Relaxed structures from a DFT study of interstitial H in YAl3N4 (Cm)

They can include metastable forms and reference structures, such as a clean host or a free molecule. Learned potentials proposed many of the starting structures, and made any amorphous part.

A periodic cell (Al27HN36Y9, charge +1), relaxed in r2SCAN:
73
Lattice="0 -9.8123 0 9.1326 0 5.0285 -8.6343 -4.9061 5.0669" pbc="T T T"
N 0.052 -8.149 1.294
N 0.059 -1.63 1.297
N 0.147 -4.893 1.375
Al 1.735 -8.117 2.054
Al 1.851 -4.893 2.103
Al 1.745 -1.663 2.054
Al -1.366 -8.156 2.471
Al -1.35 -4.894 2.463
Al -1.363 -1.629 2.471
N -1.232 -9.799 3.436
N 4.715 -4.897 3.418
N 4.811 -8.146 3.479
N -1.244 -6.528 3.459
N -1.241 -3.257 3.456
N 4.813 -1.653 3.482
N 7.101 -9.801 3.926
N 1.257 -8.166 3.912
N -4.683 -6.509 3.949
N 1.26 -1.62 3.912
N -4.638 -9.801 3.963
N 1.279 -4.895 3.964
N -4.68 -3.281 3.952
Al -5.619 -4.895 4.333
Al 0.379 -9.8 4.448
Al -5.53 -11.437 4.463
Al -5.529 -8.167 4.462
Al 0.382 -6.534 4.455
Al 6.326 -4.897 4.459
Al 0.385 -3.256 4.452
Al 6.358 -8.043 4.597
Al 6.362 -1.75 4.596
Y -8.601 -11.393 5.048
Y 3.203 -8.176 4.98
Y 3.213 -4.899 5.036
Y 3.206 -1.619 4.981
Y -2.751 -13.089 5.056
Y -2.709 -9.803 5.062
Y -8.597 -8.203 5.053
Y -2.755 -6.521 5.058
N 3.359 -9.803 6.34
N -6.141 -4.889 6.325
N -2.563 -11.455 6.395
N -2.562 -8.155 6.397
N 3.362 -6.557 6.35
N -2.407 -4.898 6.376
N 3.361 -3.239 6.352
N -5.834 -11.454 6.529
N 0.102 -9.803 6.489
N 6.019 -8.153 6.536
N -5.832 -8.146 6.528
N 0.144 -6.569 6.483
N 6.014 -4.894 6.495
N 0.144 -3.226 6.482
N 6.021 -1.639 6.534
H -5.163 -4.856 6.646
Al -0.678 -4.898 7.04
Al -0.854 -11.432 7.126
Al 5.044 -9.802 7.126
Al -0.854 -8.174 7.128
Al 5.045 -6.526 7.121
Al 5.046 -3.264 7.122
Al 1.877 -6.569 7.448
Al 1.877 -3.224 7.449
Al -4.034 -11.446 7.511
Al 1.88 -9.803 7.458
Al -4.035 -8.161 7.512
Al -3.194 -4.9 7.984
N 1.9 -4.897 8.381
N 2.007 -11.427 8.454
N 2.007 -8.18 8.454
N -1.393 -11.407 9.016
N -1.389 -8.199 9.019
Y 0.451 -14.702 10.057

A periodic cell (Al27HN36Y9, charge -1), relaxed in r2SCAN:
73
Lattice="0 -9.8123 0 9.1326 0 5.0285 -8.6343 -4.9061 5.0669" pbc="T T T"
Y 0.04 -6.546 0.032
Y 0.019 -3.263 0.018
Y 0.019 -0.015 0.018
N 0.124 -8.2 1.362
N 0.124 -4.891 1.361
N 0.132 -1.639 1.385
Al 1.833 -8.171 2.1
Al 1.832 -4.918 2.1
Al 1.842 -1.637 2.116
Al -1.346 -8.191 2.479
Al -1.347 -4.895 2.478
Al -1.369 -1.637 2.476
Al 4.462 -6.542 2.579
N 4.778 -8.262 3.446
N -1.206 -6.543 3.439
N 4.779 -4.824 3.446
N 4.723 -1.637 3.442
N -1.257 -9.828 3.476
N -1.258 -3.259 3.476
H 3.111 -6.547 3.703
N 1.274 -11.45 3.985
N -4.64 -9.813 3.973
N 1.232 -8.218 3.966
N -4.642 -6.543 3.983
N 7.231 -6.543 3.995
N 1.233 -4.869 3.967
N -4.639 -3.272 3.974
Al -5.545 -11.449 4.466
Al 0.37 -9.827 4.492
Al -5.522 -8.182 4.489
Al 6.345 -8.195 4.48
Al 0.409 -6.544 4.468
Al -5.521 -4.904 4.487
Al 6.346 -4.891 4.48
Al 0.368 -3.261 4.49
Al 6.332 -1.636 4.471
Y 3.213 -8.153 4.991
Y -2.703 -6.542 5.037
Y 3.214 -4.937 4.992
Y -2.739 -13.064 5.117
Y 3.222 -11.448 5.056
Y -2.74 -9.836 5.116
N -5.89 -11.45 6.426
N 3.343 -9.81 6.393
N -2.553 -8.156 6.397
N 3.365 -6.544 6.401
N -2.554 -4.932 6.399
N 3.344 -3.277 6.394
N -2.63 -11.449 6.493
N 0.077 -9.817 6.531
N -5.823 -8.177 6.542
N 6.028 -8.182 6.523
N 0.118 -6.543 6.523
N -5.823 -4.91 6.541
N 6.03 -4.902 6.522
N 0.077 -3.269 6.531
N 6.011 -1.637 6.503
Al 5.041 -9.805 7.133
Al 5.055 -6.542 7.131
Al 5.042 -3.281 7.134
Al -0.899 -11.449 7.185
Al -0.855 -8.168 7.151
Al -0.856 -4.917 7.152
Al 1.864 -9.812 7.49
Al -4.025 -8.156 7.522
Al 1.891 -6.543 7.498
Al -4.027 -4.93 7.523
Al 1.864 -3.272 7.491
N 1.977 -11.448 8.464
N 1.999 -8.179 8.492
N 1.998 -4.906 8.492
N -1.395 -8.16 9.026
N -1.395 -4.923 9.027

A periodic cell (Al27HN36Y9, atomic moments summing to 0.7 μB), relaxed in r2SCAN:
73
Lattice="0 -9.8123 0 9.1326 0 5.0285 -8.6343 -4.9061 5.0669" pbc="T T T"
Y -0.003 -6.524 0.008
Y 0.004 -3.257 0.004
Y 0.051 -0.007 0.032
N 0.157 -8.171 1.34
N 0.135 -4.882 1.352
N 0.146 -1.64 1.375
Al 1.849 -8.156 2.088
Al 1.842 -4.892 2.086
Al 1.851 -1.64 2.099
Al -1.327 -8.191 2.447
Al -1.35 -4.882 2.472
Al -1.347 -1.622 2.476
Al 4.516 -0.004 2.489
N -1.21 -9.812 3.446
N 4.733 -8.177 3.396
N -1.141 -6.545 3.386
N 4.727 -4.897 3.387
N -1.228 -3.239 3.464
N 4.699 -1.623 3.474
N -4.743 -6.555 3.873
N -4.617 -13.049 3.986
N -4.624 -9.81 3.986
N 1.3 -8.177 3.958
N 1.289 -4.883 3.959
N 1.297 -1.627 3.97
Al -5.504 -4.887 4.442
Al 6.329 -4.892 4.438
Al -5.508 -11.432 4.492
Al 0.4 -9.806 4.468
Al -5.542 -8.196 4.468
Al 6.342 -8.176 4.453
Al 0.42 -6.534 4.477
Al 0.397 -3.254 4.467
Al 6.331 -1.622 4.503
Y -2.781 -6.571 4.755
Y 3.23 -8.195 5.022
Y 3.229 -4.876 5.01
Y 3.209 -11.439 5.084
Y -2.686 -9.755 5.092
Y -2.69 -3.441 5.085
N -2.571 -11.497 6.348
N 3.34 -6.532 6.318
N 3.352 -9.796 6.407
N -2.557 -8.041 6.419
N 3.365 -3.276 6.407
N -5.826 -11.435 6.532
N 0.078 -9.805 6.507
N -5.816 -8.165 6.528
N 6.016 -8.165 6.482
N 0.157 -6.532 6.533
N -5.811 -4.9 6.523
N 6.018 -4.899 6.474
N 0.095 -3.272 6.515
N 6.023 -1.623 6.511
N -2.517 -5.128 6.551
H -2.492 -6.124 6.875
Al -0.881 -11.447 7.126
Al 5.06 -9.802 7.149
Al -0.855 -8.14 7.142
Al 5.032 -6.53 7.055
Al 5.074 -3.263 7.147
Al -0.732 -4.913 7.204
Al -4.038 -11.443 7.475
Al 1.855 -9.808 7.496
Al -4.041 -8.148 7.503
Al 1.915 -6.542 7.494
Al 1.882 -3.257 7.505
N 1.996 -11.44 8.489
N 1.982 -8.182 8.475
N 1.997 -4.893 8.47
N -1.427 -11.44 8.994
N -1.423 -8.155 9.022
N -1.378 -14.712 9.053

A periodic cell (Al27HN36Y9, charge -1), relaxed in r2SCAN:
73
Lattice="0 -9.8123 0 9.1326 0 5.0285 -8.6343 -4.9061 5.0669" pbc="T T T"
N 0.181 -8.177 1.321
N 0.15 -4.88 1.302
N 0.15 -1.659 1.299
Al 1.885 -8.175 2.066
Al 1.828 -4.904 2.086
Al 1.827 -1.632 2.086
Al -1.327 -8.179 2.413
Al -1.342 -4.882 2.405
Al -1.34 -1.662 2.404
Al 4.49 -3.272 2.505
N -1.218 -9.854 3.317
N -1.217 -6.504 3.316
N 4.725 -8.178 3.39
N -1.22 -3.272 3.42
N 4.662 -4.931 3.473
N 4.662 -1.612 3.472
N 1.245 -11.421 3.947
N 1.351 -8.171 3.92
N 1.246 -4.922 3.947
N -4.562 -9.806 3.995
N -4.563 -6.543 3.995
N -4.621 -3.268 3.965
Al 6.324 -8.174 4.441
Al -5.481 -11.431 4.495
Al 0.345 -9.729 4.457
Al -5.468 -8.174 4.51
Al 0.346 -6.614 4.454
Al -5.481 -4.917 4.496
Al 6.302 -4.892 4.452
Al 0.388 -3.266 4.452
Al 6.302 -1.642 4.451
H -0.906 -8.173 5.032
Y 3.261 -8.176 5.038
Y -2.695 -3.268 5.046
Y 3.159 -11.43 5.061
Y -2.591 -9.734 5.064
Y -2.592 -6.617 5.064
Y 3.159 -4.922 5.063
N -2.556 -11.418 6.381
N 3.381 -9.803 6.409
N 3.381 -6.551 6.409
N -2.557 -4.931 6.38
N 3.348 -3.269 6.388
N -5.809 -11.434 6.515
N -2.695 -8.177 6.528
N 6.027 -8.175 6.466
N -5.809 -4.914 6.516
N 6.017 -4.889 6.481
N 0.109 -3.268 6.527
N 6.019 -1.65 6.48
N 0.13 -9.844 6.557
N -5.851 -8.174 6.552
N 0.13 -6.504 6.559
Al -0.856 -11.444 7.145
Al 5.097 -9.816 7.138
Al -0.895 -8.173 7.056
Al 5.096 -6.536 7.139
Al -0.856 -4.903 7.144
Al 5.059 -3.268 7.113
Al -4.043 -11.431 7.497
Al 1.893 -9.812 7.51
Al 1.895 -6.545 7.511
Al -4.043 -4.925 7.495
Al 1.89 -3.272 7.519
N 2.037 -11.446 8.498
N 2.066 -8.179 8.49
N 2.038 -4.911 8.498
N -1.432 -11.44 9.008
N -1.444 -8.173 8.995
N -1.434 -4.906 9.006
Y 0.506 -8.175 10.026
Y 0.509 -11.442 10.082
Y 0.509 -4.91 10.079

A periodic cell (Al54HN72Y18, charge +1), relaxed in r2SCAN:
145
Lattice="-6.4205 -3.2708 -10.0826 -5.9223 -11.4476 0.0128 -11.8446 6.5415 0.0256" pbc="T T T"
Y -18.31 -9.801 -10.054
Y -12.331 -4.903 -10.064
Y -12.338 -1.618 -10.063
Y -18.294 -6.547 -10.041
Y -18.263 -3.287 -10.04
N -12.266 -13.057 -8.764
N -21.677 -8.178 -8.777
N -12.171 -9.81 -8.731
N -17.961 -8.181 -8.729
N -12.18 -6.549 -8.73
N -18.087 -4.925 -8.69
N -12.198 -3.256 -8.728
N -18.11 -1.64 -8.709
N -12.178 0.028 -8.71
N -18.192 1.608 -8.746
N -15.382 -9.832 -8.604
N -9.514 -8.183 -8.617
N -15.383 -6.521 -8.597
N -21.363 -4.93 -8.571
N -9.551 -4.908 -8.624
N -15.438 -3.26 -8.59
N -9.547 -1.633 -8.62
N -15.441 0.024 -8.579
H -20.702 -8.166 -8.454
Al -16.235 -8.178 -8.061
Al -10.592 -13.028 -8.009
Al -10.477 -9.809 -7.986
Al -10.486 -6.551 -7.989
Al -16.379 -4.899 -7.957
Al -10.497 -3.269 -7.986
Al -16.409 -1.63 -7.968
Al -10.47 0.002 -7.973
Al -16.517 1.582 -7.995
Al -13.637 -9.828 -7.609
Al -13.638 -6.529 -7.606
Al -19.576 -4.915 -7.591
Al -7.802 -4.912 -7.641
Al -13.67 -3.259 -7.614
Al -19.599 -1.637 -7.604
Al -7.794 -1.634 -7.643
Al -13.652 0.01 -7.597
Al -18.744 -8.182 -7.116
N -7.653 -3.27 -6.66
N -13.544 -11.456 -6.635
N -13.576 -8.18 -6.626
N -19.367 -6.519 -6.556
N -7.653 -6.544 -6.645
N -13.537 -4.895 -6.638
N -19.467 -3.278 -6.621
N -13.536 -1.625 -6.621
N -13.446 1.61 -6.553
N -5.142 -1.64 -6.156
N -11.057 -9.812 -6.116
N -17.085 -8.179 -6.114
N -11.07 -6.552 -6.121
N -16.918 -4.861 -6.068
N -11.048 -3.281 -6.114
N -16.977 -1.614 -6.103
N -10.994 -0.039 -6.079
N -17.001 1.638 -6.133
Al -11.939 -11.449 -5.606
Al -11.954 -8.182 -5.593
Al -6.042 -6.537 -5.618
Al -11.933 -4.909 -5.609
Al -6.041 -3.27 -5.634
Al -17.858 -3.242 -5.587
Al -11.925 -1.657 -5.586
Al -17.82 -6.407 -5.447
Al -11.897 1.499 -5.444
Y -15.065 1.638 -5.059
Y -9.124 -9.812 -5.032
Y -15.105 -8.19 -5.043
Y -20.97 -6.552 -5.043
Y -9.147 -6.538 -5.031
Y -14.986 -4.89 -4.994
Y -9.126 -3.276 -5.021
Y -15.047 -1.618 -5.02
Y -9.062 -0.018 -4.996
N -8.997 -11.469 -3.7
N -9.014 -8.175 -3.688
N -14.931 -6.571 -3.689
N -9.011 -4.91 -3.67
N -14.914 -3.242 -3.661
N -8.99 -1.655 -3.653
N -14.914 0.025 -3.676
N -9.002 1.653 -3.68
N -14.919 3.262 -3.704
N -12.25 -8.179 -3.559
N -6.335 -6.537 -3.583
N -12.267 -4.907 -3.566
N -18.194 -3.256 -3.567
N -6.327 -3.276 -3.59
N -6.339 -0.001 -3.586
N -18.172 -6.54 -3.52
N -12.242 -1.633 -3.548
N -12.228 1.616 -3.507
Al -7.308 -8.167 -2.961
Al -7.302 -11.437 -2.934
Al -13.216 -6.557 -2.948
Al -7.297 -4.906 -2.948
Al -13.206 -3.258 -2.93
Al -7.277 -1.645 -2.934
Al -13.222 -0.012 -2.908
Al -7.288 1.645 -2.94
Al -13.23 3.261 -2.933
Al -10.488 -8.182 -2.573
Al -16.411 -6.555 -2.571
Al -10.493 -4.907 -2.564
Al -4.555 -3.276 -2.604
Al -16.434 -3.247 -2.601
Al -10.476 -1.637 -2.557
Al -16.408 0.009 -2.575
Al -4.562 -0.008 -2.603
Al -10.457 1.627 -2.539
N -16.335 -4.896 -1.661
N -10.364 -9.825 -1.599
N -10.386 -6.548 -1.573
N -4.44 -4.907 -1.609
N -10.373 -3.271 -1.563
N -16.289 -1.63 -1.587
N -4.439 -1.641 -1.62
N -10.342 -0.004 -1.565
N -10.361 3.275 -1.575
N -7.882 -8.177 -1.1
N -13.809 -6.525 -1.084
N -7.866 -4.908 -1.081
N -13.794 -3.281 -1.066
N -7.84 -1.633 -1.068
N -1.937 0.001 -1.089
N -7.852 1.65 -1.069
N -13.805 3.263 -1.084
N -13.778 -0.014 -1.048
Al -14.732 -4.898 -0.699
Al -8.751 -9.816 -0.569
Al -8.753 -6.546 -0.579
Al -2.833 -4.917 -0.577
Al -8.734 -3.261 -0.57
Al -14.68 -1.642 -0.553
Al -2.83 -1.636 -0.584
Al -8.752 3.28 -0.557
Al -8.726 0.002 -0.548
Y -5.964 -8.15 -0.021
Y -17.767 -4.907 0.022
Y -5.934 -4.904 0.006
Y -11.89 3.242 0.002

A periodic cell (Al54HN72Y18, charge -1), relaxed in r2SCAN:
145
Lattice="-6.4205 -3.2708 -10.0826 -5.9223 -11.4476 0.0128 -11.8446 6.5415 0.0256" pbc="T T T"
Y -18.28 -6.525 -10.011
Y -18.286 -3.286 -10.011
N -12.21 -13.088 -8.738
N -12.209 -9.799 -8.739
N -18.095 -8.204 -8.724
N -12.199 -6.538 -8.723
N -21.432 -4.904 -8.707
N -12.193 -3.278 -8.725
N -18.098 -1.605 -8.726
N -12.183 -0.012 -8.729
N -18.113 1.641 -8.719
N -15.442 -9.819 -8.608
N -21.361 -8.178 -8.595
N -9.522 -8.17 -8.623
N -15.464 -6.535 -8.601
N -18.182 -4.905 -8.64
N -9.527 -4.906 -8.623
N -15.459 -3.275 -8.595
N -9.526 -1.64 -8.619
N -15.434 0.004 -8.607
Al -10.499 -9.82 -8.001
Al -16.399 -8.189 -7.972
Al -22.343 -6.528 -7.975
Al -10.489 -6.542 -7.99
Al -16.455 -4.905 -7.951
Al -10.484 -3.274 -7.989
Al -16.401 -1.623 -7.973
Al -10.479 -0.006 -7.989
Al -16.407 1.641 -7.98
Al -13.676 -9.807 -7.62
Al -19.573 -8.212 -7.606
Al -13.69 -6.534 -7.622
Al -7.756 -4.898 -7.639
Al -13.681 -3.278 -7.621
Al -19.578 -1.599 -7.607
Al -7.755 -1.636 -7.633
Al -13.667 -0.012 -7.623
Al -19.721 -4.906 -7.478
N -13.558 -11.445 -6.639
N -13.569 -8.163 -6.638
N -19.406 -6.64 -6.616
N -7.622 -6.514 -6.648
N -13.547 -4.906 -6.633
N -7.651 -3.274 -6.648
N -19.406 -3.172 -6.62
N -13.544 -1.645 -6.639
N -13.534 1.605 -6.635
H -9.23 -11.446 -6.396
N -11.096 -9.776 -6.134
N -16.938 -8.204 -6.101
N -11.047 -6.535 -6.119
N -16.969 -4.907 -6.078
N -11.049 -3.273 -6.12
N -5.176 -1.664 -6.148
N -16.938 -1.608 -6.103
N -11.039 -0.012 -6.118
N -16.971 1.642 -6.112
Al -11.928 -11.445 -5.626
Al -11.948 -8.164 -5.614
Al -17.843 -6.568 -5.586
Al -11.935 -4.907 -5.607
Al -6.03 -3.276 -5.625
Al -17.843 -3.245 -5.589
Al -11.933 -1.64 -5.609
Al -17.853 0.01 -5.597
Al -11.926 1.625 -5.604
Y -9.121 -9.838 -5.096
Y -20.97 -6.511 -5.071
Y -15.03 -8.186 -5
Y -9.114 -6.551 -5.028
Y -15.038 -4.909 -5.018
Y -9.129 -3.275 -5.024
Y -15.022 -1.625 -5.012
Y -9.115 -0.007 -5.026
Y -15.039 1.656 -5.03
N -8.973 -11.447 -3.681
N -8.979 -8.183 -3.686
N -14.898 -6.54 -3.666
N -8.991 -4.907 -3.679
N -14.894 -3.273 -3.677
N -8.992 -1.638 -3.669
N -14.899 0.021 -3.679
N -8.982 1.618 -3.667
N -14.909 3.279 -3.677
N -12.243 -8.176 -3.561
N -6.319 -6.535 -3.584
N -12.231 -4.908 -3.564
N -6.325 -3.273 -3.574
N -12.237 -1.633 -3.567
N -6.314 -0.002 -3.576
N -12.229 1.638 -3.564
N -18.141 -6.546 -3.54
N -18.144 -3.271 -3.548
Al -7.28 -8.185 -2.952
Al -13.195 -6.541 -2.93
Al -19.123 -4.907 -2.931
Al -7.284 -4.905 -2.946
Al -13.192 -3.274 -2.93
Al -7.279 -1.636 -2.944
Al -13.196 0.013 -2.932
Al -7.272 1.628 -2.941
Al -13.212 3.28 -2.944
Al -10.455 -8.185 -2.589
Al -16.385 -6.541 -2.564
Al -10.47 -4.907 -2.566
Al -16.387 -3.27 -2.58
Al -4.539 -3.264 -2.602
Al -10.479 -1.635 -2.562
Al -16.392 0.009 -2.583
Al -4.529 0 -2.601
Al -10.471 1.628 -2.565
N -10.338 -9.813 -1.589
N -10.336 -6.549 -1.595
N -16.255 -4.902 -1.583
N -4.427 -4.904 -1.61
N -10.369 -3.27 -1.571
N -16.264 -1.63 -1.622
N -4.427 -1.634 -1.603
N -10.367 -0.004 -1.564
N -10.33 3.27 -1.593
N -7.824 -8.179 -1.071
N -13.76 -6.542 -1.065
N -7.854 -4.901 -1.076
N -13.758 -3.272 -1.075
N -7.852 -1.636 -1.072
N -13.761 0.009 -1.077
N -1.919 -0.003 -1.089
N -7.843 1.628 -1.07
N -13.77 3.273 -1.069
Al -8.721 -9.811 -0.566
Al -8.723 -6.549 -0.565
Al -14.646 -4.903 -0.552
Al -8.748 -3.269 -0.556
Al -14.661 -1.631 -0.579
Al -2.812 -1.634 -0.582
Al -8.744 -0.003 -0.552
Al -14.656 1.637 -0.558
Al -8.724 3.27 -0.562
Y -5.878 -8.173 0.004
Y -11.828 -6.555 0.013
Y -17.757 -4.906 0.023
Y -5.922 -4.896 0.002
Y -5.919 -1.637 0.006
Y -5.908 1.626 0.007
Y -11.838 3.283 0.003

A periodic cell (Al54HN72Y18, atomic moments summing to 0.7 μB), relaxed in r2SCAN:
145
Lattice="-6.4205 -3.2708 -10.0826 -5.9223 -11.4476 0.0128 -11.8446 6.5415 0.0256" pbc="T T T"
Y -18.248 -6.738 -10.044
Y -18.254 -3.349 -10.049
Y -12.32 -1.523 -10.041
N -12.189 -13.09 -8.727
N -12.169 -9.808 -8.737
N -12.178 -6.512 -8.742
N -18.113 -5.025 -8.733
N -12.189 -3.21 -8.735
N -18.112 -1.68 -8.725
N -12.179 0.154 -8.684
N -18.116 1.619 -8.721
N -15.387 -9.804 -8.586
N -18.072 -8.392 -8.552
N -21.358 -8.178 -8.588
N -9.518 -8.171 -8.619
N -15.436 -6.554 -8.601
N -21.361 -4.91 -8.589
N -9.523 -4.89 -8.62
N -15.453 -3.286 -8.603
N -9.526 -1.612 -8.617
N -15.446 -0.004 -8.606
H -18.043 -9.381 -8.222
Al -10.471 -9.81 -7.994
Al -22.333 -6.536 -7.961
Al -10.477 -6.529 -7.994
Al -16.417 -4.93 -7.983
Al -10.487 -3.246 -7.99
Al -16.41 -1.648 -7.979
Al -10.473 0.038 -7.975
Al -16.416 1.621 -7.978
Al -16.281 -8.18 -7.915
Al -13.638 -9.817 -7.619
Al -13.65 -6.527 -7.625
Al -19.586 -4.934 -7.618
Al -7.754 -4.907 -7.635
Al -13.672 -3.252 -7.629
Al -19.595 -1.648 -7.615
Al -7.751 -1.631 -7.633
Al -13.674 0.029 -7.61
Al -19.672 -8.18 -7.544
N -13.538 -8.167 -6.653
N -7.637 -6.551 -6.651
N -13.541 -4.891 -6.653
N -7.628 -3.269 -6.65
N -13.534 -11.448 -6.63
N -19.463 -6.557 -6.612
N -19.462 -3.292 -6.643
N -13.547 -1.616 -6.641
N -13.564 1.646 -6.578
N -11.045 -9.809 -6.124
N -16.929 -8.18 -6.063
N -11.045 -6.533 -6.127
N -16.976 -4.913 -6.114
N -11.05 -3.256 -6.124
N -16.972 -1.638 -6.109
N -5.118 -1.637 -6.13
N -11.036 0.015 -6.093
N -16.984 1.632 -6.112
Al -11.928 -11.448 -5.6
Al -11.926 -8.171 -5.618
Al -17.843 -6.55 -5.574
Al -11.934 -4.893 -5.618
Al -17.858 -3.276 -5.602
Al -6.018 -3.269 -5.62
Al -11.934 -1.62 -5.604
Al -17.868 -0.005 -5.598
Al -11.931 1.639 -5.553
Y -9.111 -9.823 -5.052
Y -15 -8.195 -5.001
Y -9.125 -6.532 -5.02
Y -15.044 -4.884 -5.045
Y -9.126 -3.258 -5.034
Y -15.04 -1.627 -5.021
Y -9.104 0.001 -5.02
Y -15.075 1.632 -4.99
Y -15.038 4.905 -5.004
N -8.982 -11.443 -3.682
N -8.976 -8.195 -3.705
N -14.937 -6.524 -3.713
N -8.992 -4.885 -3.679
N -14.901 -3.264 -3.672
N -8.983 -1.633 -3.673
N -14.906 -0.006 -3.657
N -8.978 1.625 -3.657
N -14.904 3.273 -3.659
N -12.248 -8.175 -3.581
N -6.32 -6.539 -3.579
N -12.247 -4.9 -3.587
N -18.156 -3.27 -3.561
N -6.312 -3.27 -3.577
N -12.235 -1.626 -3.564
N -6.31 -0.003 -3.576
N -18.165 -6.539 -3.545
N -12.241 1.636 -3.546
Al -7.276 -8.181 -2.954
Al -13.232 -6.53 -3
Al -19.12 -4.902 -2.921
Al -7.284 -4.899 -2.947
Al -13.194 -3.258 -2.932
Al -7.275 -1.637 -2.942
Al -13.2 0.001 -2.922
Al -7.27 1.628 -2.927
Al -13.198 3.275 -2.922
Al -10.456 -8.207 -2.593
Al -16.388 -6.538 -2.566
Al -10.481 -4.887 -2.563
Al -16.391 -3.263 -2.574
Al -4.547 -3.27 -2.583
Al -10.472 -1.621 -2.568
Al -16.394 -0.002 -2.557
Al -4.545 -0.004 -2.587
Al -10.476 1.631 -2.57
N -10.28 -6.563 -1.652
N -10.346 -9.831 -1.587
N -16.27 -4.891 -1.587
N -4.422 -4.907 -1.602
N -10.358 -3.236 -1.569
N -16.262 -1.636 -1.576
N -4.419 -1.639 -1.604
N -10.345 0.009 -1.58
N -10.362 3.268 -1.599
N -7.833 -8.183 -1.085
N -13.853 -6.557 -1.149
N -7.842 -4.898 -1.079
N -13.744 -3.245 -1.059
N -7.836 -1.636 -1.073
N -13.76 0.009 -1.056
N -1.916 0.003 -1.091
N -7.83 1.625 -1.06
N -13.768 3.275 -1.058
Al -8.727 -9.812 -0.567
Al -8.715 -6.543 -0.57
Al -14.646 -4.894 -0.588
Al -8.727 -3.261 -0.569
Al -2.806 -1.631 -0.577
Al -8.725 0 -0.56
Al -8.747 3.253 -0.582
Al -14.642 -1.63 -0.549
Al -14.65 1.637 -0.549
Y -11.898 -6.568 -0.25
Y -5.91 -8.18 0.009
Y -17.757 -4.914 0.032
Y -5.914 -4.892 0.01
Y -5.908 -1.587 0.01
Y -11.842 3.24 0.025

A periodic cell (Al27HN36Y9, charge +1), relaxed in HSE06:
73
Lattice="0 -9.8123 0 9.1326 0 5.0285 -8.6343 -4.9061 5.0669" pbc="T T T"
N 0.045 -8.151 1.291
N 0.051 -1.633 1.292
N 0.146 -4.894 1.37
Al 1.73 -8.117 2.049
Al 1.738 -1.665 2.05
Al 1.852 -4.893 2.102
Al -1.366 -8.159 2.474
Al -1.347 -4.896 2.463
Al -1.363 -1.633 2.474
N -1.235 -9.802 3.441
N 4.711 -4.898 3.422
N 4.814 -8.148 3.487
N -1.245 -6.53 3.463
N -1.243 -3.262 3.462
N 4.817 -1.651 3.488
N 7.104 -9.801 3.929
N 1.263 -8.166 3.909
N 1.267 -1.617 3.91
N -4.634 -9.799 3.965
N -4.678 -6.507 3.953
N 1.282 -4.892 3.963
N -4.678 -3.281 3.954
Al -5.625 -4.894 4.325
Al 0.379 -9.799 4.447
Al -5.531 -11.436 4.462
Al -5.531 -8.165 4.461
Al 0.385 -6.532 4.452
Al 6.325 -4.894 4.459
Al 0.386 -3.252 4.45
Al 6.362 -8.038 4.602
Al 6.364 -1.752 4.604
Y -8.6 -11.395 5.049
Y 3.207 -8.175 4.981
Y 3.215 -4.896 5.036
Y 3.21 -1.617 4.982
Y -2.749 -13.089 5.057
Y -2.709 -9.803 5.062
Y -8.597 -8.203 5.052
Y -2.751 -6.519 5.058
N 3.355 -9.803 6.335
N 3.361 -6.556 6.346
N -6.146 -4.891 6.321
N 3.362 -3.237 6.347
N -2.565 -11.454 6.391
N -2.564 -8.154 6.392
N -2.407 -4.898 6.375
N -5.835 -11.455 6.53
N 0.1 -9.801 6.489
N 6.017 -8.151 6.539
N -5.834 -8.144 6.53
N 0.145 -6.565 6.481
N 6.013 -4.894 6.495
N 0.144 -3.224 6.481
N 6.018 -1.639 6.54
H -5.176 -4.87 6.64
Al -0.675 -4.896 7.039
Al -0.855 -11.431 7.126
Al 5.04 -9.801 7.125
Al -0.854 -8.172 7.127
Al 5.045 -6.523 7.122
Al 5.045 -3.266 7.123
Al 1.879 -6.571 7.447
Al 1.879 -3.225 7.446
Al -4.03 -11.448 7.515
Al 1.881 -9.805 7.46
Al -4.029 -8.161 7.515
Al -3.189 -4.899 7.984
N 1.893 -4.898 8.38
N 2.004 -11.429 8.457
N 2.004 -8.18 8.457
N -1.389 -11.403 9.019
N -1.386 -8.199 9.02
Y 0.45 -14.704 10.057

A periodic cell (Al27HN36Y9, net moment 1 μB), relaxed in HSE06:
73
Lattice="0 -9.8123 0 9.1326 0 5.0285 -8.6343 -4.9061 5.0669" pbc="T T T"
Y 0 -6.527 0.008
Y 0.005 -3.256 0.006
N 0.153 -8.172 1.339
N 0.136 -4.884 1.347
N 0.145 -1.638 1.369
Al 1.848 -8.155 2.088
Al 1.845 -4.891 2.084
Al 1.851 -1.641 2.099
Al 4.513 -9.813 2.49
Al -1.326 -8.195 2.452
Al -1.347 -4.888 2.472
Al -1.344 -1.628 2.477
N 4.728 -8.178 3.403
N -1.151 -6.551 3.396
N 4.724 -4.899 3.39
N -1.217 -9.815 3.45
N -1.236 -3.244 3.471
N 4.701 -1.622 3.471
N -4.733 -6.553 3.872
N -4.61 -13.051 3.986
N -4.618 -9.813 3.989
N 1.299 -8.174 3.959
N 1.289 -4.883 3.957
N 1.298 -1.626 3.971
Al -5.505 -4.887 4.441
Al 6.328 -4.891 4.436
Al -5.508 -11.436 4.49
Al 0.397 -9.805 4.466
Al -5.534 -8.195 4.465
Al 6.341 -8.173 4.451
Al 0.415 -6.531 4.477
Al 0.395 -3.254 4.465
Al 6.331 -1.62 4.501
Y -2.782 -6.573 4.773
Y 3.229 -8.188 5.02
Y 3.229 -4.877 5.007
Y 3.212 -11.44 5.078
Y -2.684 -9.762 5.093
Y -8.582 -4.911 5.094
Y -2.693 -3.435 5.089
N -2.573 -11.5 6.35
N 3.335 -6.531 6.315
N 3.352 -9.795 6.403
N -2.557 -8.047 6.41
N 3.364 -3.275 6.397
N -5.826 -11.436 6.532
N 0.078 -9.803 6.505
N -5.816 -8.163 6.525
N 6.017 -8.165 6.482
N 0.155 -6.529 6.537
N -2.521 -5.124 6.547
N -5.813 -4.899 6.525
N 6.015 -4.899 6.473
N 0.096 -3.268 6.514
N 6.022 -1.623 6.511
H -2.491 -6.109 6.876
Al 5.031 -6.53 7.048
Al -0.88 -11.445 7.127
Al 5.062 -9.8 7.149
Al -0.855 -8.139 7.142
Al 5.072 -3.263 7.143
Al -0.73 -4.906 7.201
Al -4.039 -11.446 7.479
Al 1.858 -9.809 7.498
Al -4.038 -8.15 7.501
Al 1.915 -6.546 7.498
Al 1.887 -3.259 7.504
N 1.993 -11.442 8.492
N 1.983 -8.186 8.482
N 1.996 -4.894 8.471
N -1.421 -11.439 8.997
N -1.42 -8.154 9.024
N -1.376 -14.709 9.051
